Relaxed structures from a DFT study of the reaction Si-O + CH3OH → Si-OCH3 + H-O of one molecule with one Si-O bond in amorphous SiO2

They can include metastable forms, forms that only their symmetry keeps from distorting, and reference structures, such as a clean host or a free molecule. Many lattices were held, and may come from another functional. Learned potentials proposed many of the starting structures, and made any amorphous part.

A cell of the film with the gas or its products, at a minimum along the reaction's path (1 C, 4 H, 73 O and 36 Si atoms), relaxed in r2SCAN+rVV10:
114
Lattice="11.5768 0.2785 -0.1733 0.2785 11.6497 -0.3982 -0.1733 -0.3982 12.0152" pbc="T T T"
O 2.84 7.316 -0.07
O 5.137 8.853 -0.067
Si 1.233 7.045 0.028
C 8.497 3.287 0.084
O 0.29 8.382 0.11
Si 11.203 0.421 0.249
Si 5.491 3.041 0.211
H 8.462 4.358 0.257
O 7.262 2.71 0.599
Si 0.425 3.109 0.589
H 9.294 2.825 0.657
Si 3.823 8.344 0.744
O 11.56 1.881 0.847
O 2.881 9.68 0.824
O 10.866 10.954 0.847
O 1.955 3.382 0.995
O 9.377 8.63 0.961
Si 10.859 9.341 1.023
O 4.501 4.069 1.075
H 7.371 1.955 1.197
O 11.025 4.412 1.168
O 5.364 1.707 1.327
O 1.029 6.382 1.474
Si 3.182 3.778 1.976
O 7.102 7.457 1.976
O 9.436 6.227 2.084
O 4.403 7.694 2.116
Si 8.703 7.668 2.114
Si 10.505 5.101 2.519
O 11.295 9.166 2.581
Si 4.86 1.684 2.855
O 2.769 5.053 2.892
Si 5.826 7.868 2.916
O 3.481 2.534 2.975
Si 1.504 6.053 2.973
O 5.999 9.447 3.204
O 4.576 0.184 3.392
O 9.803 3.945 3.365
O 0.163 5.371 3.597
O 8.993 8.367 3.56
O 6.013 2.453 3.728
O 1.856 7.366 3.83
Si 10.337 9.205 3.901
Si 5.423 10.711 4.008
O 5.854 6.991 4.279
O 9.904 10.699 4.306
O 9.441 1.675 4.509
Si 9.44 3.281 4.766
O 6.633 11.405 4.804
O 11.211 8.474 5.036
Si 6.391 3.256 5.078
O 7.927 3.758 5.079
O 4.345 10.151 5.062
Si 1.241 7.988 5.2
O 5.459 4.558 5.278
Si 9.577 0.423 5.523
O 1.893 9.435 5.467
Si 5.611 6.137 5.64
O 10.477 3.704 5.957
Si 3.152 10.183 6.135
O 6.247 2.202 6.301
O 4.233 6.668 6.305
O 10.927 0.622 6.387
O 1.572 6.926 6.353
Si 6.721 0.668 6.469
O 8.332 0.494 6.578
O 6.835 6.284 6.705
O 2.525 0.069 6.86
Si 2.862 6.371 7.125
O 2.676 4.797 7.335
O 3.518 9.451 7.527
Si 10.223 3.914 7.566
O 8.941 4.863 7.586
O 5.951 0.151 7.79
Si 10.939 1.099 7.936
O 3.213 2.366 7.899
Si 7.806 5.923 7.959
Si 2.426 0.994 8.173
O 9.992 2.409 8.162
O 7.232 9.567 8.334
O 10.672 11.473 8.363
O 0.862 1.246 8.51
Si 3.195 3.844 8.53
O 11.381 4.584 8.492
O 8.544 7.289 8.452
O 2.873 7.123 8.563
Si 6.79 11.078 8.712
Si 3.495 8.582 8.885
O 4.637 4.346 9.008
O 7.037 5.223 9.185
O 5.027 8.354 9.316
Si 8.143 8.607 9.281
O 3.088 0.285 9.447
Si 9.585 11.164 9.509
O 7.863 0.181 9.608
O 9.41 9.546 9.72
O 2.173 3.915 9.778
O 5.701 11.123 9.892
Si 0.623 4.237 10.073
Si 5.739 4.853 10.074
O 2.678 9.248 10.11
O 7.269 8.156 10.583
Si 4.117 0.355 10.686
Si 5.693 7.794 10.675
O 5.346 6.232 10.813
O 0.549 5.662 10.867
O 4.537 1.863 11
H 8.411 2.655 11.039
O 0.055 3.032 11.021
O 9.838 0.273 11.216
O 6.015 3.793 11.221
O 1.05 10.794 11.356
Si 2.514 10.146 11.46
O 3.631 11.304 11.519

A cell of the film with the gas or its products, at a minimum along the reaction's path (1 C, 4 H, 73 O and 36 Si atoms), relaxed in r2SCAN+rVV10:
114
Lattice="11.5768 0.2785 -0.1733 0.2785 11.6497 -0.3982 -0.1733 -0.3982 12.0152" pbc="T T T"
O 2.902 7.38 -0.158
Si 5.507 3.329 -0.089
O 5.186 8.883 -0.116
Si 1.311 7.042 -0.038
O 0.338 8.357 0.087
Si 11.181 0.479 0.267
H 8.516 3.419 0.356
Si 0.374 3.151 0.478
O 6.688 2.464 0.616
Si 3.862 8.397 0.689
O 11.495 1.96 0.838
O 2.931 9.737 0.818
O 10.885 10.953 0.822
O 1.923 3.392 0.862
O 9.433 8.618 0.944
O 4.503 4.046 0.971
O 10.975 4.507 0.992
Si 10.91 9.339 0.989
C 7.888 3.037 1.165
H 6.144 1.097 1.363
O 1.197 6.324 1.39
H 8.413 2.246 1.702
Si 3.182 3.644 1.842
O 5.542 0.575 1.934
H 7.642 3.843 1.862
O 7.123 7.589 1.98
O 4.424 7.709 2.045
O 9.386 6.218 2.105
Si 8.731 7.699 2.113
Si 10.506 5.097 2.412
O 11.38 9.156 2.536
O 3.488 2.273 2.632
O 2.788 4.851 2.864
Si 1.584 5.942 2.898
Si 5.809 7.939 2.887
Si 4.778 1.4 3.084
O 9.919 3.864 3.239
O 5.858 9.51 3.247
O 0.184 5.349 3.47
O 9.076 8.388 3.551
O 5.814 2.482 3.752
O 1.97 7.224 3.788
Si 10.439 9.204 3.869
O 4.229 0.222 4.064
O 5.823 7.003 4.206
Si 5.411 10.665 4.268
O 10.023 10.694 4.294
O 9.473 1.657 4.479
Si 9.477 3.271 4.649
O 7.948 3.778 4.842
O 6.75 11.385 4.807
Si 6.414 3.284 5.016
O 11.344 8.463 4.974
Si 1.374 7.988 5.09
O 2.059 9.451 5.178
O 5.532 4.603 5.318
Si 9.664 0.42 5.502
O 4.609 9.967 5.482
Si 5.69 6.196 5.599
O 10.494 3.732 5.845
Si 3.151 10.147 6.141
O 6.422 2.242 6.253
O 11.017 0.646 6.354
Si 6.836 0.696 6.444
O 4.371 6.723 6.38
O 1.72 7.074 6.356
O 7.008 6.423 6.524
O 8.438 0.475 6.579
O 2.554 0.062 6.757
Si 2.96 6.425 7.126
O 2.706 4.845 7.225
Si 10.3 3.965 7.458
O 9.052 4.96 7.483
O 3.109 9.436 7.578
O 3.263 2.39 7.738
O 6.007 0.259 7.759
Si 7.934 6.051 7.8
Si 11.02 1.153 7.894
Si 2.495 1.012 8.053
O 10.072 2.47 8.075
O 8.644 7.406 8.347
O 7.265 9.667 8.27
O 0.952 1.293 8.45
Si 3.23 3.859 8.386
O 11.476 4.626 8.373
O 10.774 11.553 8.368
O 2.958 7.068 8.622
Si 6.861 11.184 8.671
O 4.695 4.343 8.836
Si 3.365 8.61 8.922
O 7.077 5.363 8.969
Si 8.191 8.699 9.191
O 3.214 0.323 9.314
O 4.941 8.642 9.277
O 7.949 0.273 9.514
Si 9.645 11.244 9.474
O 2.243 3.909 9.665
O 9.448 9.625 9.666
Si 5.773 5.016 9.819
O 5.818 11.281 9.89
Si 0.691 4.249 9.97
O 2.535 9.227 10.155
O 7.264 8.223 10.447
O 5.29 6.377 10.511
Si 5.675 7.941 10.54
Si 4.157 0.401 10.611
O 0.641 5.667 10.785
O 0.08 3.045 10.893
O 4.457 1.929 11.017
O 6.106 4.002 11.018
O 9.839 0.319 11.214
O 1.07 10.904 11.41
O 3.654 11.317 11.403
Si 2.5 10.195 11.463

A cell of the film after the reaction (1 C, 4 H, 73 O and 36 Si atoms), relaxed in r2SCAN+rVV10:
114
Lattice="11.5768 0.2785 -0.1733 0.2785 11.6497 -0.3982 -0.1733 -0.3982 12.0152" pbc="T T T"
O 2.897 7.377 -0.129
O 5.185 8.88 -0.085
Si 5.504 3.336 -0.037
Si 1.305 7.041 -0.018
O 0.331 8.357 0.096
Si 11.174 0.478 0.281
Si 0.344 3.15 0.505
O 6.74 2.564 0.686
C 8.107 3.021 0.674
Si 3.858 8.392 0.717
O 2.931 9.734 0.845
O 10.861 10.948 0.82
O 11.44 1.965 0.859
O 1.891 3.374 0.904
H 8.15 4.082 0.928
O 4.476 4.004 1.028
O 10.949 4.513 1.014
O 9.421 8.611 0.955
Si 10.897 9.334 0.995
H 6.199 1.207 1.448
H 8.648 2.442 1.424
O 1.18 6.325 1.41
O 5.521 0.673 1.914
Si 3.145 3.627 1.89
O 7.112 7.58 2.004
O 9.369 6.22 2.129
O 4.417 7.706 2.075
Si 8.72 7.702 2.132
Si 10.486 5.099 2.437
O 11.373 9.155 2.54
O 3.431 2.269 2.708
O 2.761 4.851 2.893
Si 1.563 5.947 2.921
Si 5.804 7.93 2.917
Si 4.749 1.413 3.115
O 9.9 3.868 3.264
O 5.869 9.503 3.271
O 0.162 5.358 3.493
O 9.069 8.4 3.564
O 5.774 2.482 3.812
O 1.956 7.229 3.807
Si 10.434 9.215 3.874
O 4.22 0.194 4.053
O 5.813 6.999 4.238
Si 5.411 10.66 4.283
O 10.024 10.71 4.283
O 9.437 1.667 4.498
Si 9.449 3.28 4.671
O 6.74 11.404 4.814
O 7.924 3.799 4.861
O 11.338 8.483 4.986
Si 6.398 3.29 5.057
Si 1.367 8.002 5.106
O 2.062 9.46 5.19
O 5.509 4.603 5.369
Si 9.659 0.426 5.506
O 4.615 9.961 5.502
Si 5.676 6.196 5.635
O 10.469 3.73 5.87
Si 3.155 10.15 6.156
O 11.022 0.657 6.345
O 6.443 2.247 6.294
O 4.357 6.73 6.413
O 1.708 7.093 6.378
Si 6.841 0.695 6.461
O 8.441 0.454 6.594
O 6.996 6.418 6.559
O 2.575 0.068 6.768
O 2.672 4.86 7.249
Si 2.942 6.438 7.152
Si 10.283 3.946 7.486
O 9.018 4.92 7.527
O 3.092 9.447 7.598
O 3.248 2.4 7.742
O 6.011 0.244 7.772
Si 7.917 6.03 7.834
Si 11.03 1.132 7.895
Si 2.508 1.01 8.07
O 10.081 2.445 8.098
O 7.268 9.649 8.279
O 10.783 11.511 8.341
Si 3.206 3.864 8.399
O 11.454 4.621 8.399
O 8.642 7.38 8.375
O 0.96 1.261 8.47
O 2.943 7.081 8.647
Si 6.872 11.17 8.68
O 4.67 4.352 8.846
Si 3.344 8.625 8.946
O 7.053 5.357 9.005
Si 8.187 8.681 9.206
O 3.247 0.337 9.328
O 4.918 8.676 9.308
O 7.969 0.253 9.511
Si 9.663 11.213 9.459
O 2.223 3.894 9.682
O 9.453 9.599 9.671
Si 5.735 5.027 9.839
O 5.845 11.283 9.91
Si 0.674 4.245 9.994
O 2.503 9.23 10.179
O 5.252 6.398 10.507
O 7.25 8.221 10.46
Si 4.182 0.398 10.636
Si 5.658 7.955 10.557
O 0.638 5.664 10.804
O 0.059 3.046 10.921
O 4.478 1.918 11.063
O 6.05 4.031 11.054
O 9.871 0.299 11.186
O 3.676 11.293 11.411
Si 2.505 10.195 11.491
O 1.092 10.933 11.468
H 8.37 2.457 11.701

A cell of the film with the gas or its products, at a minimum along the reaction's path (1 C, 4 H, 73 O and 36 Si atoms), relaxed in r2SCAN+rVV10:
114
Lattice="11.5768 0.2785 -0.1733 0.2785 11.6497 -0.3982 -0.1733 -0.3982 12.0152" pbc="T T T"
O 2.821 7.282 -0.103
O 5.127 8.802 -0.129
Si 1.209 7.016 -0.042
O 0.281 8.361 0.048
Si 11.214 0.389 0.139
H 7.952 3.334 0.104
Si 5.567 2.971 0.197
Si 0.361 3.088 0.494
O 11.589 1.837 0.747
O 7.395 2.81 0.701
Si 3.815 8.31 0.697
O 10.842 10.94 0.735
O 2.889 9.656 0.776
H 8 0.818 0.876
O 1.882 3.431 0.894
O 4.489 4.012 0.943
O 9.362 8.625 0.9
Si 10.845 9.332 0.949
O 10.874 4.303 1.079
O 5.416 1.688 1.305
C 8.117 1.758 1.413
O 0.966 6.317 1.382
H 9.159 2.07 1.461
Si 3.158 3.755 1.841
O 7.098 7.442 1.931
O 9.444 6.229 2.013
O 4.4 7.671 2.072
Si 8.699 7.659 2.055
H 7.707 1.696 2.414
Si 10.459 5.054 2.437
O 11.288 9.183 2.507
Si 4.819 1.663 2.797
O 3.419 2.487 2.821
O 2.785 5.039 2.768
Si 1.485 5.993 2.871
Si 5.822 7.85 2.87
O 5.994 9.431 3.154
O 4.541 0.159 3.326
O 9.714 3.963 3.327
O 0.168 5.258 3.486
O 9.001 8.353 3.501
O 5.89 2.457 3.741
O 1.814 7.317 3.727
Si 10.341 9.2 3.835
Si 5.417 10.703 3.945
O 5.847 6.97 4.234
O 9.891 10.687 4.246
O 9.415 1.663 4.442
Si 9.387 3.267 4.718
O 6.63 11.421 4.717
O 11.227 8.47 4.964
O 4.36 10.148 5.02
Si 6.325 3.238 5.081
O 7.869 3.71 5.051
Si 1.246 7.918 5.128
O 5.423 4.556 5.296
Si 9.56 0.413 5.459
O 1.959 9.32 5.469
Si 5.6 6.142 5.611
O 10.439 3.684 5.894
Si 3.189 10.134 6.115
O 1.548 6.793 6.232
O 10.918 0.62 6.309
O 6.204 2.174 6.3
O 4.223 6.693 6.267
Si 6.705 0.642 6.418
O 8.318 0.486 6.518
O 6.833 6.294 6.664
O 2.505 0.007 6.844
Si 2.847 6.342 7.061
O 2.747 4.77 7.315
Si 10.2 3.884 7.504
O 8.906 4.815 7.537
O 3.628 9.447 7.509
O 5.94 0.066 7.717
Si 10.916 1.063 7.868
O 3.186 2.329 7.852
Si 7.794 5.896 7.915
Si 2.404 0.954 8.142
O 9.982 2.38 8.103
O 10.611 11.42 8.245
O 7.226 9.485 8.281
O 11.368 4.571 8.404
O 8.566 7.235 8.427
O 0.836 1.186 8.475
Si 3.201 3.796 8.514
O 2.786 7.145 8.469
Si 6.764 10.991 8.645
Si 3.53 8.535 8.836
O 4.63 4.249 9.073
O 7.003 5.206 9.129
Si 8.145 8.552 9.249
O 5.036 8.159 9.261
O 3.071 0.294 9.438
Si 9.561 11.127 9.43
O 7.817 0.114 9.567
O 2.14 3.873 9.727
O 9.399 9.513 9.682
O 5.65 10.992 9.803
Si 0.592 4.222 9.994
Si 5.774 4.776 10.08
O 2.756 9.23 10.07
Si 4.139 0.306 10.643
O 7.272 8.096 10.55
Si 5.706 7.693 10.653
O 0.535 5.656 10.774
O -0.008 3.029 10.932
O 5.393 6.13 10.876
O 4.68 1.775 10.95
O 9.869 0.273 11.091
O 6.154 3.699 11.195
O 1.063 10.736 11.272
Si 2.54 10.124 11.413
O 3.64 11.301 11.497

A cell of the film with the gas or its products, at a minimum along the reaction's path (1 C, 4 H, 73 O and 36 Si atoms), relaxed in r2SCAN+rVV10:
114
Lattice="11.5768 0.2785 -0.1733 0.2785 11.6497 -0.3982 -0.1733 -0.3982 12.0152" pbc="T T T"
O 2.832 7.27 -0.179
Si 1.223 7.002 -0.054
O 5.205 8.636 -0.095
O 0.305 8.354 0.062
Si 11.2 0.378 0.205
H 7.92 1.459 0.197
Si 0.275 3.095 0.501
H 8.924 2.864 0.631
Si 5.392 2.66 0.664
O 6.911 3.241 0.666
Si 3.832 8.245 0.673
O 11.446 1.867 0.78
O 2.966 9.62 0.826
O 10.854 10.913 0.798
C 8.013 2.319 0.867
O 1.806 3.369 0.929
O 9.396 8.588 0.938
Si 10.873 9.302 0.984
O 4.377 3.833 1.15
O 10.873 4.404 1.066
O 1.061 6.317 1.386
O 5.308 1.413 1.698
H 8.035 1.989 1.908
O 7.088 7.528 1.936
Si 2.988 3.642 1.986
O 9.323 6.177 2.075
O 4.359 7.596 2.056
Si 8.69 7.659 2.097
Si 10.416 5.065 2.456
O 11.346 9.112 2.528
Si 5.77 7.843 2.84
O 3.166 2.342 2.942
O 2.669 4.935 2.9
Si 1.458 6.011 2.909
Si 4.563 1.543 3.136
O 5.885 9.421 3.191
O 9.816 3.875 3.327
O 0.081 5.384 3.497
O 9.05 8.334 3.542
O 4.244 0.078 3.716
O 1.871 7.32 3.749
Si 10.415 9.148 3.868
O 5.558 2.461 4.014
O 5.739 6.882 4.126
Si 5.39 10.624 4.126
O 10 10.651 4.255
O 9.372 1.619 4.478
Si 9.342 3.228 4.697
O 6.648 11.441 4.719
O 7.805 3.696 4.868
O 11.313 8.437 5.006
Si 6.295 3.245 5.207
Si 1.337 7.896 5.173
O 4.54 9.977 5.318
Si 9.61 0.368 5.473
O 5.482 4.596 5.536
O 2.049 9.293 5.542
Si 5.694 6.21 5.587
O 10.295 3.69 5.941
O 1.707 6.756 6.243
O 10.966 0.637 6.31
O 7.155 6.506 6.254
Si 3.255 10.077 6.268
O 6.394 2.171 6.42
O 4.403 6.811 6.382
O 8.38 0.35 6.548
Si 6.782 0.601 6.452
O 2.58 -0.033 6.921
Si 3.008 6.37 7.107
O 3.011 4.795 7.338
Si 10.069 3.845 7.558
O 8.713 4.703 7.644
O 5.981 0.008 7.721
Si 7.779 6.008 7.669
O 3.612 9.453 7.7
O 3.162 2.34 7.809
Si 10.941 1.037 7.881
O 9.973 2.324 8.134
Si 2.431 0.962 8.179
O 10.664 11.366 8.232
O 7.213 9.415 8.317
O 11.229 4.586 8.429
O 8.629 7.206 8.362
O 0.859 1.152 8.509
O 6.455 5.62 8.49
O 2.806 7.112 8.537
Si 3.234 3.77 8.551
Si 6.798 10.94 8.655
Si 3.544 8.481 8.974
Si 8.186 8.487 9.236
O 4.614 4.005 9.33
O 5.041 8.065 9.372
Si 9.614 11.052 9.412
O 3.132 0.433 9.523
O 7.869 0.036 9.555
O 2.054 3.885 9.641
O 9.449 9.438 9.644
Si 5.954 4.781 9.773
O 5.684 10.999 9.812
Si 0.519 4.221 9.98
O 7.128 3.799 10.242
O 2.746 9.205 10.172
O 7.353 7.989 10.544
Si 4.202 0.307 10.707
Si 5.802 7.533 10.692
O 0.5 5.643 10.785
O -0.04 3.017 10.931
O 5.634 5.931 10.891
O 9.913 0.167 11.088
O 4.803 1.721 11.209
H 7.097 3.473 11.166
O 1.123 10.794 11.424
Si 2.572 10.122 11.5
O 3.705 11.267 11.54

A cell of the film after the reaction (1 C, 4 H, 73 O and 36 Si atoms), relaxed in r2SCAN+rVV10:
114
Lattice="11.5768 0.2785 -0.1733 0.2785 11.6497 -0.3982 -0.1733 -0.3982 12.0152" pbc="T T T"
O 2.832 7.275 -0.183
Si 1.223 7.004 -0.054
O 5.208 8.627 -0.097
O 0.305 8.355 0.065
Si 11.201 0.377 0.203
H 7.922 1.465 0.197
Si 0.274 3.096 0.5
H 8.93 2.873 0.617
Si 5.399 2.668 0.659
O 6.917 3.253 0.663
Si 3.833 8.247 0.671
O 11.447 1.867 0.777
O 2.973 9.625 0.824
O 10.858 10.914 0.802
C 8.019 2.329 0.861
O 1.806 3.372 0.925
O 9.398 8.59 0.941
Si 10.874 9.303 0.987
O 4.379 3.837 1.144
O 10.874 4.403 1.07
O 1.064 6.317 1.385
O 5.32 1.422 1.694
H 8.047 2.005 1.905
O 7.09 7.527 1.935
Si 2.989 3.645 1.98
O 9.325 6.178 2.077
O 4.358 7.599 2.055
Si 8.692 7.66 2.099
Si 10.418 5.067 2.459
O 11.346 9.114 2.531
Si 5.771 7.844 2.837
O 3.168 2.34 2.93
O 2.67 4.936 2.898
Si 1.461 6.015 2.909
Si 4.568 1.546 3.127
O 5.89 9.422 3.187
O 9.816 3.878 3.331
O 0.083 5.387 3.498
O 9.052 8.333 3.545
O 4.25 0.079 3.7
O 1.871 7.328 3.745
Si 10.416 9.148 3.871
O 5.557 2.463 4.013
O 5.739 6.881 4.122
Si 5.389 10.626 4.118
O 9.998 10.65 4.259
O 9.369 1.619 4.48
Si 9.34 3.229 4.7
O 6.643 11.441 4.72
O 7.803 3.696 4.873
O 11.315 8.438 5.009
Si 6.292 3.246 5.207
Si 1.336 7.881 5.179
O 4.526 9.982 5.3
Si 9.605 0.368 5.475
O 5.478 4.596 5.535
Si 5.688 6.211 5.584
O 2.056 9.261 5.593
O 10.295 3.688 5.942
O 1.695 6.71 6.22
O 10.961 0.638 6.313
O 7.146 6.507 6.255
Si 3.265 10.076 6.28
O 6.387 2.171 6.419
O 4.393 6.816 6.371
O 8.375 0.351 6.55
Si 6.777 0.6 6.453
O 2.57 -0.038 6.927
Si 3 6.371 7.099
O 3.026 4.804 7.361
Si 10.067 3.846 7.559
O 8.711 4.703 7.641
O 5.976 0.006 7.722
Si 7.772 6.005 7.668
O 3.671 9.48 7.712
O 3.152 2.343 7.806
Si 10.935 1.038 7.884
O 9.967 2.326 8.137
Si 2.424 0.964 8.18
O 10.656 11.367 8.234
O 7.202 9.411 8.322
O 11.229 4.586 8.429
O 8.621 7.203 8.362
O 0.852 1.152 8.513
O 6.45 5.606 8.488
O 2.78 7.153 8.505
Si 3.236 3.765 8.562
Si 6.79 10.937 8.657
Si 3.556 8.491 8.97
Si 8.18 8.483 9.237
O 4.616 3.988 9.344
O 5.037 8.028 9.373
Si 9.606 11.05 9.414
O 3.127 0.446 9.528
O 7.86 0.032 9.56
O 2.053 3.881 9.65
O 9.442 9.435 9.642
Si 5.96 4.766 9.774
O 5.674 10.996 9.813
Si 0.517 4.221 9.981
O 7.139 3.784 10.231
O 2.764 9.218 10.171
O 7.352 7.98 10.546
Si 4.2 0.314 10.709
Si 5.804 7.514 10.696
O 0.5 5.645 10.784
O -0.047 3.02 10.932
O 5.645 5.912 10.897
O 9.907 0.161 11.091
O 4.814 1.724 11.205
H 7.11 3.464 11.158
O 1.122 10.791 11.42
Si 2.576 10.13 11.499
O 3.701 11.284 11.546

A cell of the film with the gas or its products, at a minimum along the reaction's path (1 C, 4 H, 73 O and 36 Si atoms), relaxed in r2SCAN+rVV10:
114
Lattice="11.5768 0.2785 -0.1733 0.2785 11.6497 -0.3982 -0.1733 -0.3982 12.0152" pbc="T T T"
O 3.917 11.689 -0.382
O 2.86 7.292 -0.079
H 8.57 10.834 -0.061
Si 1.248 7.026 0.039
O 5.178 8.775 -0.01
H 7.173 0.565 0.138
O 0.322 8.366 0.144
Si 11.261 0.406 0.245
Si 5.245 3.169 0.168
C 8.025 11.627 0.459
Si 0.294 3.112 0.639
Si 3.84 8.278 0.781
O 11.523 1.864 0.87
O 4.249 4.23 0.903
O 2.942 9.643 0.872
O 10.97 10.944 0.864
O 9.401 8.691 1.001
O 1.792 3.399 1.149
Si 10.906 9.345 1.06
H 6.548 10.489 1.065
O 10.836 4.38 1.18
O 5.685 2.074 1.292
H 8.459 0.636 1.355
O 1.068 6.335 1.473
O 7.203 11.073 1.478
Si 3.091 3.832 1.987
O 7.102 7.56 2.034
O 9.402 6.306 2.087
O 4.402 7.59 2.141
Si 8.705 7.755 2.159
Si 10.408 5.137 2.526
O 11.344 9.155 2.613
Si 5.07 1.807 2.793
O 3.649 2.594 2.856
O 2.729 5.042 2.997
Si 1.466 6.054 3.004
Si 5.798 7.87 2.967
O 5.817 9.453 3.225
O 4.693 0.309 3.288
O 9.671 4.074 3.449
O 0.103 5.384 3.575
O 9.037 8.413 3.616
O 6.144 2.533 3.76
O 1.833 7.379 3.839
Si 10.396 9.237 3.938
Si 5.422 10.819 3.955
O 5.885 7.001 4.336
O 9.984 10.746 4.3
O 9.489 1.734 4.496
Si 9.45 3.324 4.827
O 6.682 11.411 4.757
O 4.306 10.409 5.048
O 11.276 8.537 5.097
Si 6.424 3.273 5.162
O 7.959 3.742 5.295
O 5.474 4.567 5.331
Si 1.284 7.922 5.269
Si 9.614 0.476 5.5
Si 5.619 6.144 5.694
O 2.068 9.261 5.687
O 10.54 3.728 5.979
Si 3.252 10.203 6.237
O 6.187 2.173 6.325
O 1.552 6.71 6.299
O 4.232 6.692 6.326
Si 6.741 0.657 6.441
O 10.953 0.693 6.38
O 8.355 0.536 6.541
O 6.814 6.263 6.796
O 2.433 0.025 7.002
Si 2.87 6.353 7.15
O 2.849 4.797 7.505
Si 10.265 3.937 7.581
O 9.029 4.943 7.593
O 3.83 9.538 7.61
O 5.986 0.1 7.752
Si 10.909 1.14 7.934
O 3.238 2.328 8.05
Si 7.828 5.896 8.013
O 9.952 2.442 8.163
Si 2.359 0.996 8.277
O 10.653 11.473 8.301
O 7.162 9.547 8.435
O 11.445 4.562 8.509
O 2.79 7.265 8.486
O 8.497 7.279 8.533
O 0.807 1.329 8.563
Si 3.268 3.804 8.7
Si 6.789 11.094 8.717
Si 3.612 8.59 8.911
O 7.126 5.086 9.227
O 4.707 4.227 9.277
Si 8.13 8.611 9.345
O 5.069 8.087 9.39
Si 9.609 11.155 9.483
O 7.878 0.166 9.602
O 2.935 0.251 9.578
O 9.426 9.537 9.695
O 2.192 3.905 9.896
O 5.67 11.246 9.864
Si 0.628 4.223 10.118
Si 5.915 4.725 10.22
O 2.846 9.277 10.161
Si 4.052 0.377 10.721
O 7.313 8.171 10.689
Si 5.776 7.671 10.78
O 0.541 5.668 10.873
O 4.305 1.931 11.026
O 5.592 6.089 11.024
O 0.027 3.042 11.065
O 9.938 0.228 11.167
O 6.213 3.602 11.371
O 1.156 10.811 11.4
Si 2.606 10.14 11.525

A cell of the film with the gas or its products, at a minimum along the reaction's path (1 C, 4 H, 73 O and 36 Si atoms), relaxed in r2SCAN+rVV10:
114
Lattice="11.5768 0.2785 -0.1733 0.2785 11.6497 -0.3982 -0.1733 -0.3982 12.0152" pbc="T T T"
O 3.783 11.674 -0.45
O 2.804 7.216 -0.065
O 5.115 8.691 -0.086
Si 1.198 6.931 0.036
Si 5.193 3.101 0.087
O 0.252 8.256 0.145
Si 11.224 0.301 0.173
Si 0.299 2.998 0.632
H 8.213 1.364 0.661
Si 3.799 8.229 0.744
O 2.897 9.59 0.804
O 10.858 10.864 0.778
O 4.229 4.162 0.864
O 0.034 1.443 0.986
O 9.306 8.651 0.974
Si 10.827 9.271 1.021
O 5.646 1.984 1.18
O 1.778 3.334 1.152
O 10.782 4.165 1.222
O 1.008 6.195 1.447
H 7.954 11.256 1.611
C 8.367 1.428 1.742
H 9.421 1.304 1.992
Si 3.097 3.746 1.969
O 9.466 6.245 1.987
O 7.08 7.395 1.993
H 8.05 2.412 2.085
O 4.376 7.592 2.125
Si 8.677 7.641 2.111
O 7.569 0.463 2.445
Si 10.386 5.034 2.511
O 11.263 9.12 2.578
Si 5.112 1.723 2.712
O 3.67 2.493 2.806
Si 5.798 7.814 2.918
O 2.736 4.964 2.977
Si 1.442 5.938 2.975
O 5.95 9.405 3.133
O 4.768 0.211 3.193
O 9.538 4.104 3.486
O 0.102 5.23 3.558
O 8.981 8.309 3.573
O 6.134 2.524 3.68
O 1.759 7.297 3.78
Si 10.317 9.171 3.906
Si 5.411 10.718 3.886
O 5.845 6.979 4.308
O 9.867 10.67 4.274
O 9.495 1.698 4.468
Si 9.4 3.277 4.836
O 6.584 11.288 4.813
O 4.218 10.239 4.871
Si 6.365 3.21 5.116
O 11.208 8.465 5.051
Si 1.216 7.846 5.212
O 5.443 4.525 5.265
O 7.906 3.62 5.351
Si 9.535 0.419 5.454
Si 5.585 6.096 5.649
O 1.988 9.191 5.632
O 10.511 3.679 5.965
Si 3.216 10.108 6.126
O 6.038 2.097 6.244
O 1.501 6.637 6.238
O 10.879 0.585 6.338
O 4.189 6.618 6.282
Si 6.649 0.612 6.431
O 8.27 0.538 6.486
O 6.789 6.205 6.742
O 2.455 -0.044 6.883
Si 2.819 6.285 7.094
O 2.779 4.733 7.46
O 3.809 9.453 7.501
Si 10.237 3.871 7.569
O 9.014 4.895 7.585
O 5.933 0.101 7.783
Si 10.862 1.047 7.887
O 3.176 2.265 7.965
Si 7.8 5.851 7.967
O 9.931 2.366 8.132
Si 2.34 0.905 8.175
O 10.579 11.396 8.262
O 2.741 7.21 8.42
O 7.119 9.521 8.417
O 0.781 1.195 8.483
O 11.419 4.476 8.502
O 8.456 7.247 8.473
Si 3.221 3.73 8.638
Si 6.737 11.061 8.73
Si 3.592 8.525 8.821
O 4.674 4.15 9.181
O 7.085 5.043 9.174
O 5.043 8.007 9.304
Si 8.078 8.56 9.314
O 2.941 0.161 9.464
Si 9.551 11.106 9.464
O 7.823 0.132 9.62
O 9.361 9.493 9.702
O 2.171 3.824 9.859
O 5.63 11.188 9.891
Si 0.61 4.141 10.105
Si 5.864 4.657 10.144
O 2.846 9.216 10.079
O 7.261 8.077 10.639
Si 3.988 0.323 10.667
Si 5.718 7.591 10.713
O 0.515 5.59 10.848
O 4.219 1.887 10.95
O 5.517 6.009 10.954
O 9.895 0.208 11.124
O 0.016 2.969 11.068
O 6.164 3.526 11.287
O 1.056 10.623 11.286
Si 2.549 10.058 11.441
